Relaxed point defects in Na2Ge2Se5 (Pna21)

Each is one defect in a periodic cell, named by the atoms that it adds and removes. Nearby atoms may have rearranged, and its site needn't be the most stable one. Unless it was free, the lattice is the bulk crystal's, which may come from another functional.

Na in place of one Ge atom (Ge15Na17Se40, charge -3), relaxed in r2SCAN+rVV10:
72
Lattice="0 12.2919 0 0 6.146 -11.1427 -13.8357 0 0" pbc="T T T"
Na -13.516 6.337 -11.12
Se -13.792 9.351 -11.084
Se -0.118 15.43 -11.139
Ge -9.057 6.415 -10.646
Ge -8.984 12.534 -10.623
Ge -2.288 15.069 -10.56
Se -2.976 6.837 -10.479
Se -9.771 8.695 -10.502
Se -3.032 12.786 -10.501
Ge -2.235 9.265 -10.404
Se -9.62 14.806 -10.393
Se -9.088 5.33 -8.546
Na -5.984 6.162 -8.471
Na -12.596 9.28 -8.458
Se -9.057 11.7 -8.403
Na -5.981 12.267 -8.418
Na -12.93 15.385 -8.394
Se -12.904 6.123 -8.264
Se -5.718 9.266 -8.262
Se -12.857 12.371 -8.287
Se -6.078 15.289 -8.273
Se -2.281 15.925 -8.334
Se -1.709 9.633 -7.761
Ge -10.818 6.45 -7.314
Se -10.063 8.621 -7.174
Ge -10.887 12.597 -7.091
Ge -4.112 15.043 -7.122
Ge -3.85 8.936 -6.96
Se -10.248 14.943 -6.839
Se -3.327 6.592 -6.694
Se -3.293 12.802 -6.705
Na -7.486 9.233 -5.767
Se -7.026 6.141 -5.66
Na -0.456 6.23 -5.669
Na -7.483 15.346 -5.679
Se -0.463 9.252 -5.629
Se -6.992 12.29 -5.623
Se -0.047 3.128 -5.544
Na -0.153 12.247 -5.546
Ge -11.648 3.437 -5.057
Se -10.874 5.705 -4.987
Ge -4.847 5.791 -5.041
Na -11.553 9.172 -4.967
Ge -4.801 11.967 -5.029
Se -4.133 3.522 -4.85
Se -10.87 11.849 -4.934
Se -4.179 9.694 -4.714
Na -8.154 12.244 -2.964
Se -11.603 2.508 -2.861
Na -7.849 6.158 -2.85
Se -4.747 6.824 -2.899
Na -1.108 9.296 -2.811
Se -4.786 12.878 -2.833
Se -7.722 3.051 -2.74
Na -0.808 3.114 -2.704
Se -0.905 6.249 -2.7
Se -7.995 9.202 -2.73
Se -0.942 12.297 -2.629
Se -11.865 8.404 -2.389
Ge -2.922 5.885 -1.667
Ge -9.715 3.295 -1.631
Ge -9.986 9.366 -1.542
Ge -2.942 12.098 -1.518
Se -3.522 3.616 -1.413
Se -10.427 5.554 -1.222
Se -3.752 9.824 -1.077
Se -10.609 11.69 -1.109
Na -6.235 3.013 -0.153
Na -13.238 6.259 -0.156
Se -6.781 6.058 -0.06
Na -6.601 9.198 -0.113
Se -6.87 12.284 -0.137

Na in place of one Ge atom (Ge15Na17Se40, charge -2, atomic moments summing to 0.6 μB), loosely relaxed in r2SCAN+rVV10:
72
Lattice="0 12.2919 0 0 6.146 -11.1427 -13.8357 0 0" pbc="T T T"
Se -13.725 9.317 -11.116
Ge -9.06 6.397 -10.644
Ge -9.005 12.528 -10.615
Se -9.77 8.684 -10.516
Ge -2.102 9.083 -10.482
Se -3.017 12.805 -10.465
Ge -2.289 15.095 -10.528
Se -2.884 6.762 -10.446
Se -9.671 14.795 -10.405
Se -9.084 5.304 -8.549
Na -6.002 6.171 -8.465
Na -12.528 9.298 -8.47
Se -9.07 11.698 -8.391
Na -6.003 12.313 -8.403
Na -12.92 15.389 -8.411
Se -12.9 6.133 -8.279
Se -5.7 9.304 -8.276
Se -12.875 12.373 -8.328
Se -2.26 15.941 -8.3
Se -6.06 15.327 -8.245
Se -1.798 9.798 -7.73
Ge -10.809 6.44 -7.326
Se -10.027 8.604 -7.201
Ge -10.914 12.593 -7.107
Ge -4.099 15.065 -7.094
Ge -3.899 8.95 -6.914
Se -10.254 14.931 -6.841
Se -3.309 6.633 -6.676
Se -3.291 12.827 -6.667
Na -7.485 9.249 -5.771
Se -0.435 9.229 -5.809
Na -0.446 6.137 -5.682
Na -7.49 15.369 -5.683
Se -0.042 3.118 -5.562
Se -7.004 6.176 -5.647
Se -6.987 12.306 -5.605
Na -0.15 12.308 -5.588
Ge -11.646 3.428 -5.06
Se -10.882 5.7 -4.997
Ge -4.834 5.818 -5.017
Na -11.435 9.156 -4.959
Ge -4.803 11.992 -4.998
Se -10.952 11.862 -4.945
Se -4.11 3.561 -4.822
Se -4.18 9.71 -4.67
Na -8.203 12.246 -2.983
Se -11.613 2.494 -2.864
Na -7.889 6.155 -2.853
Na -1.109 9.265 -2.855
Se -7.734 3.056 -2.759
Na -0.843 3.101 -2.755
Se -4.749 6.793 -2.844
Se -4.766 12.921 -2.803
Se -0.909 6.202 -2.689
Se -8.037 9.191 -2.747
Se -0.929 12.275 -2.65
Se -11.906 8.394 -2.41
Ge -9.724 3.288 -1.644
Ge -2.909 5.898 -1.614
Ge -10.02 9.355 -1.554
Ge -2.926 12.074 -1.543
Se -3.536 3.621 -1.241
Se -10.441 5.542 -1.214
Se -10.611 11.685 -1.12
Se -3.77 9.839 -1.047
Na -13.189 6.331 -0.167
Na -6.361 3.02 -0.148
Na -6.656 9.202 -0.111
Se -6.874 12.277 -0.148
Na -13.421 0.063 -0.015
Se -6.8 6.064 -0.049
Se -0.132 9.284 -0.013

Ge in place of one Se atom (Ge17Na16Se39, charge -2), loosely relaxed in r2SCAN+rVV10:
72
Lattice="0 12.2919 0 0 6.146 -11.1427 -13.8357 0 0" pbc="T T T"
Se -6.802 6.164 -11.101
Na -6.441 9.202 -11.119
Se -6.733 12.226 -11.064
Na -6.399 15.367 -11.109
Ge -1.772 15.352 -10.756
Ge -9.03 6.43 -10.61
Ge -2.184 8.941 -10.598
Se -2.618 12.989 -10.59
Se -2.958 6.693 -10.493
Ge -8.931 12.596 -10.485
Se -9.826 8.684 -10.442
Se -9.538 14.878 -10.312
Na -12.765 15.427 -8.638
Se -9.111 5.585 -8.375
Se -12.939 6.178 -8.371
Na -12.926 9.31 -8.383
Se -2.294 9.883 -8.4
Se -12.927 12.434 -8.373
Na -6.044 6.092 -8.31
Se -9.117 11.584 -8.344
Na -5.978 12.294 -8.288
Se -6.139 9.181 -8.174
Se -2.246 15.949 -8.248
Se -6.079 15.328 -8.134
Ge -10.978 6.462 -7.189
Ge -4.105 8.946 -7.151
Ge -10.963 12.561 -7.175
Ge -4.045 15.143 -7.049
Se -3.385 6.668 -6.749
Se -3.354 12.842 -6.651
Se -10.155 14.794 -6.708
Se -10.381 8.709 -6.631
Na -0.529 6.11 -5.81
Se -0.175 9.248 -5.681
Na -0.425 12.289 -5.72
Se -0.001 15.338 -5.724
Na -7.368 3.064 -5.534
Se -7.027 6.158 -5.505
Na -7.51 9.185 -5.534
Se -7.054 12.269 -5.545
Ge -11.673 3.353 -5.053
Ge -4.813 5.859 -4.967
Ge -4.842 12 -4.995
Se -10.95 5.628 -4.927
Se -4.114 9.726 -4.872
Se -11.047 11.779 -4.927
Ge -11.869 9.455 -4.775
Se -4.181 3.585 -4.727
Na -1.41 9.168 -3.135
Na -1.011 3.057 -2.93
Se -11.641 2.537 -2.794
Se -0.844 6.025 -2.847
Se -4.625 6.876 -2.812
Na -7.846 12.192 -2.754
Se -0.977 12.355 -2.752
Se -4.809 12.977 -2.826
Na -7.7 6.178 -2.692
Se -7.759 3.082 -2.615
Ge -11.775 8.103 -2.572
Se -7.728 9.191 -2.592
Ge -9.769 3.343 -1.556
Ge -2.786 5.915 -1.62
Ge -9.816 9.303 -1.554
Ge -2.961 12.064 -1.638
Se -3.621 9.83 -1.218
Se -10.434 11.675 -1.16
Se -3.627 3.677 -1.148
Se -10.423 5.623 -1.069
Se -13.266 9.166 -0.901
Na -13.228 12.298 -0.265
Na -13.406 6.132 -0.172
Se -13.815 3.085 -0.028

Ge in place of one Se atom (Ge17Na16Se39, charge -1, atomic moments summing to 0.6 μB), loosely relaxed in r2SCAN+rVV10:
72
Lattice="0 12.2919 0 0 6.146 -11.1427 -13.8357 0 0" pbc="T T T"
Se -6.84 6.176 -11.13
Na -6.458 9.217 -11.126
Se -6.758 12.247 -11.079
Ge -1.918 15.165 -10.808
Ge -9.063 6.449 -10.618
Ge -2.181 8.934 -10.615
Se -2.713 12.884 -10.582
Se -2.944 6.683 -10.495
Se -9.843 8.711 -10.46
Ge -8.954 12.612 -10.491
Se -9.558 14.894 -10.277
Na -12.715 15.41 -8.563
Se -9.117 5.598 -8.383
Na -12.925 9.294 -8.366
Se -2.274 9.883 -8.425
Se -2.072 15.933 -8.447
Na -6.056 6.14 -8.335
Se -12.955 6.173 -8.311
Se -9.132 11.599 -8.345
Na -6.006 12.309 -8.309
Se -12.941 12.41 -8.317
Se -6.131 9.202 -8.183
Se -5.968 15.372 -8.211
Ge -10.975 6.472 -7.175
Ge -4.09 8.961 -7.182
Ge -3.926 15.147 -7.18
Ge -10.972 12.538 -7.13
Se -3.348 6.692 -6.772
Se -3.289 12.85 -6.701
Se -10.163 14.782 -6.678
Se -10.368 8.711 -6.601
Na -0.512 6.143 -5.731
Se -0.178 9.238 -5.661
Na -0.406 12.275 -5.673
Se -0.02 15.347 -5.668
Se -7.019 12.315 -5.562
Na -7.331 15.357 -5.587
Se -6.998 6.122 -5.53
Na -7.503 9.199 -5.547
Ge -11.68 3.356 -5.035
Ge -4.777 5.859 -5.019
Ge -4.805 12.038 -5.031
Se -3.977 3.624 -4.872
Se -10.932 5.625 -4.917
Se -4.078 9.761 -4.911
Se -11.026 11.75 -4.877
Ge -11.872 9.432 -4.762
Na -1.419 9.179 -3.137
Na -0.95 3.056 -2.889
Se -11.638 2.526 -2.793
Se -0.821 6.082 -2.775
Se -4.638 6.843 -2.843
Na -7.875 12.197 -2.773
Se -4.78 12.949 -2.832
Na -7.711 6.167 -2.711
Se -0.92 12.314 -2.718
Se -7.761 3.096 -2.635
Se -7.843 9.179 -2.616
Ge -11.899 8.136 -2.478
Ge -2.815 5.866 -1.656
Ge -9.77 3.364 -1.578
Ge -2.921 12.068 -1.635
Ge -9.89 9.325 -1.503
Se -3.626 3.628 -1.197
Se -3.636 9.816 -1.229
Se -10.446 5.654 -1.089
Se -10.501 11.688 -1.149
Se -13.446 9.18 -0.601
Na -13.251 12.359 -0.168
Na -13.393 6.06 -0.096
Se -13.807 3.076 -0.025
Na -6.491 9.236 -0.013

Ge in place of one Na atom (Ge17Na15Se40, charge +3), loosely relaxed in r2SCAN+rVV10:
72
Lattice="0 12.2919 0 0 6.146 -11.1427 -13.8357 0 0" pbc="T T T"
Se -6.951 6.138 -11.108
Se -13.73 15.34 -11.087
Se -13.646 9.309 -10.829
Ge -9.176 6.421 -10.669
Ge -9.04 12.53 -10.679
Ge -2.132 8.923 -10.644
Ge -2.138 15.089 -10.594
Se -2.852 6.689 -10.452
Se -10.023 8.641 -10.545
Se -2.937 12.847 -10.49
Se -9.935 14.74 -10.513
Se -9.497 5.365 -8.518
Se -8.984 11.621 -8.455
Na -6.032 6.134 -8.382
Se -2.193 9.94 -8.413
Na -5.961 12.36 -8.381
Na -12.951 15.288 -8.411
Se -2.238 16.047 -8.423
Se -13.092 6.861 -8.262
Se -12.87 11.794 -8.255
Ge -13.612 9.339 -8.209
Se -5.804 9.296 -8.237
Se -6.078 15.355 -8.238
Ge -10.984 6.577 -7.171
Ge -4.065 15.126 -7.188
Ge -10.805 12.346 -7.134
Ge -3.956 8.916 -6.978
Se -10.356 14.695 -6.896
Se -10.097 8.734 -6.752
Se -3.226 6.678 -6.687
Se -3.279 12.882 -6.722
Se -13.797 9.328 -5.672
Se -0.121 15.387 -5.748
Se -6.972 6.187 -5.628
Na -7.264 9.225 -5.584
Se -6.938 12.255 -5.573
Na -7.407 15.357 -5.633
Na -0.499 6.095 -5.537
Na -0.522 12.425 -5.538
Ge -11.755 3.328 -5.138
Se -11.034 5.616 -4.981
Ge -4.785 5.852 -5.028
Ge -11.53 9.521 -5.022
Ge -4.734 12.035 -5.007
Se -3.997 3.613 -4.915
Se -3.844 9.811 -4.789
Se -10.846 11.772 -4.831
Na -0.991 3.105 -2.981
Se -11.728 2.475 -2.914
Se -11.681 8.514 -2.908
Na -7.812 6.09 -2.839
Se -4.703 6.765 -2.828
Na -7.783 12.225 -2.801
Se -4.682 12.946 -2.793
Se -7.82 3.021 -2.694
Se -7.825 9.166 -2.661
Na -0.872 9.247 -2.712
Se -0.79 6.14 -2.638
Se -0.789 12.346 -2.603
Ge -9.837 3.28 -1.668
Ge -2.83 5.947 -1.618
Ge -9.835 9.419 -1.623
Ge -2.835 12.05 -1.601
Se -10.594 11.669 -1.251
Se -3.507 3.638 -1.205
Se -10.533 5.537 -1.211
Se -3.565 9.791 -1.183
Na -6.457 3.033 -0.084
Na -13.248 6.243 -0.085
Na -6.444 9.202 -0.054
Se -6.828 6.098 -0.033
Na -13.305 12.195 -0.033

Ge in place of one Na atom (Ge17Na15Se40, charge +1), relaxed in r2SCAN+rVV10:
72
Lattice="0 12.2919 0 0 6.146 -11.1427 -13.8357 0 0" pbc="T T T"
Se -6.881 6.152 -11.134
Se -13.679 9.217 -11.106
Se -13.751 15.346 -11.124
Ge -2.079 8.924 -10.66
Ge -9.104 6.426 -10.649
Ge -9.062 12.556 -10.642
Ge -2.139 15.086 -10.604
Se -2.886 6.699 -10.49
Se -9.941 8.653 -10.521
Se -2.956 12.847 -10.485
Se -9.9 14.79 -10.512
Se -9.268 5.486 -8.457
Na -6.024 6.174 -8.376
Se -2.057 9.855 -8.419
Se -9.112 11.648 -8.431
Na -6.023 12.337 -8.377
Na -12.994 15.326 -8.373
Se -2.232 16.027 -8.418
Se -13.144 6.344 -8.222
Ge -13.242 9.218 -8.22
Se -5.848 9.272 -8.239
Se -13.015 12.176 -8.193
Se -6.087 15.368 -8.23
Ge -11.054 6.438 -7.22
Ge -10.957 12.484 -7.179
Ge -4.064 15.122 -7.194
Ge -3.903 8.953 -7.092
Se -10.291 8.68 -6.815
Se -3.305 12.865 -6.759
Se -10.285 14.769 -6.822
Se -3.238 6.686 -6.71
Se -6.976 6.171 -5.611
Na -7.34 9.221 -5.64
Se -0.083 9.241 -5.587
Se -6.965 12.262 -5.583
Na -0.526 12.368 -5.571
Na -7.425 15.355 -5.616
Se -0.107 15.377 -5.628
Na -0.502 6.095 -5.532
Ge -11.725 3.355 -5.103
Se -10.958 5.615 -4.967
Ge -4.775 5.871 -5.039
Ge -11.67 9.512 -5.041
Ge -4.753 12.021 -5.036
Se -3.985 3.628 -4.927
Se -3.876 9.801 -4.86
Se -10.896 11.753 -4.894
Se -11.636 2.447 -2.905
Se -11.638 8.541 -2.886
Na -0.862 3.086 -2.822
Na -7.795 6.132 -2.813
Se -4.695 6.777 -2.835
Na -7.785 12.269 -2.802
Se -4.692 12.95 -2.835
Se -7.771 3.073 -2.667
Se -7.781 9.213 -2.675
Na -0.887 9.233 -2.749
Se -0.808 6.14 -2.621
Se -0.816 12.289 -2.644
Ge -9.8 3.306 -1.641
Ge -2.847 5.918 -1.607
Ge -9.8 9.444 -1.632
Ge -2.852 12.05 -1.622
Se -3.565 3.649 -1.162
Se -10.531 5.557 -1.199
Se -3.594 9.797 -1.171
Se -10.547 11.696 -1.222
Na -6.433 3.07 -0.043
Se -6.848 6.132 -0.015
Na -13.31 6.166 -0.013
Na -6.446 9.219 -0.041
Na -13.322 12.242 -0.038

Ge in place of one Na atom (Ge17Na15Se40, charge +2, atomic moments summing to 0.6 μB), loosely relaxed in r2SCAN+rVV10:
72
Lattice="0 12.2919 0 0 6.146 -11.1427 -13.8357 0 0" pbc="T T T"
Se -6.887 6.144 -11.129
Se -13.741 15.33 -11.102
Se -13.634 9.233 -10.962
Ge -9.112 6.431 -10.664
Ge -2.094 8.905 -10.657
Ge -9.049 12.545 -10.661
Ge -2.143 15.073 -10.604
Se -2.885 6.685 -10.46
Se -9.942 8.656 -10.54
Se -2.966 12.838 -10.487
Se -9.893 14.775 -10.526
Se -9.326 5.462 -8.474
Na -6.006 6.158 -8.382
Se -2.126 9.888 -8.433
Se -9.075 11.629 -8.444
Na -6.002 12.346 -8.381
Na -12.989 15.29 -8.376
Se -2.24 16.023 -8.427
Se -5.847 9.279 -8.252
Se -13.167 6.522 -8.201
Ge -13.445 9.241 -8.177
Se -12.985 12.034 -8.186
Se -6.091 15.367 -8.245
Ge -11.034 6.491 -7.209
Ge -10.901 12.436 -7.165
Ge -4.077 15.13 -7.196
Ge -3.948 8.94 -7.054
Se -10.32 14.751 -6.851
Se -10.252 8.716 -6.828
Se -3.307 12.876 -6.756
Se -3.238 6.691 -6.708
Se -0.113 15.39 -5.668
Se -6.975 6.18 -5.623
Na -7.326 9.223 -5.637
Se -0.047 9.29 -5.61
Se -6.964 12.259 -5.583
Na -7.419 15.36 -5.635
Na -0.519 6.09 -5.495
Na -0.543 12.409 -5.534
Ge -11.735 3.349 -5.105
Se -10.973 5.615 -4.982
Ge -4.783 5.86 -5.042
Ge -11.613 9.525 -5.034
Ge -4.753 12.023 -5.038
Se -3.994 3.62 -4.925
Se -10.859 11.763 -4.875
Se -3.867 9.801 -4.841
Se -11.67 2.456 -2.897
Na -0.883 3.101 -2.868
Se -11.66 8.544 -2.894
Na -7.798 6.127 -2.821
Se -4.703 6.765 -2.837
Na -7.775 12.249 -2.802
Se -4.675 12.939 -2.83
Se -7.78 3.06 -2.687
Se -7.795 9.196 -2.684
Na -0.893 9.231 -2.717
Se -0.792 6.143 -2.607
Se -0.795 12.311 -2.615
Ge -9.802 3.309 -1.657
Ge -2.843 5.929 -1.614
Ge -9.805 9.448 -1.637
Ge -2.84 12.055 -1.606
Se -3.505 3.629 -1.205
Se -10.522 5.563 -1.218
Se -3.579 9.799 -1.177
Se -10.553 11.7 -1.238
Na -6.406 3.054 -0.073
Na -6.447 9.213 -0.059
Se -6.834 6.121 -0.022
Na -13.275 6.195 -0.026
Na -13.309 12.19 -0.015
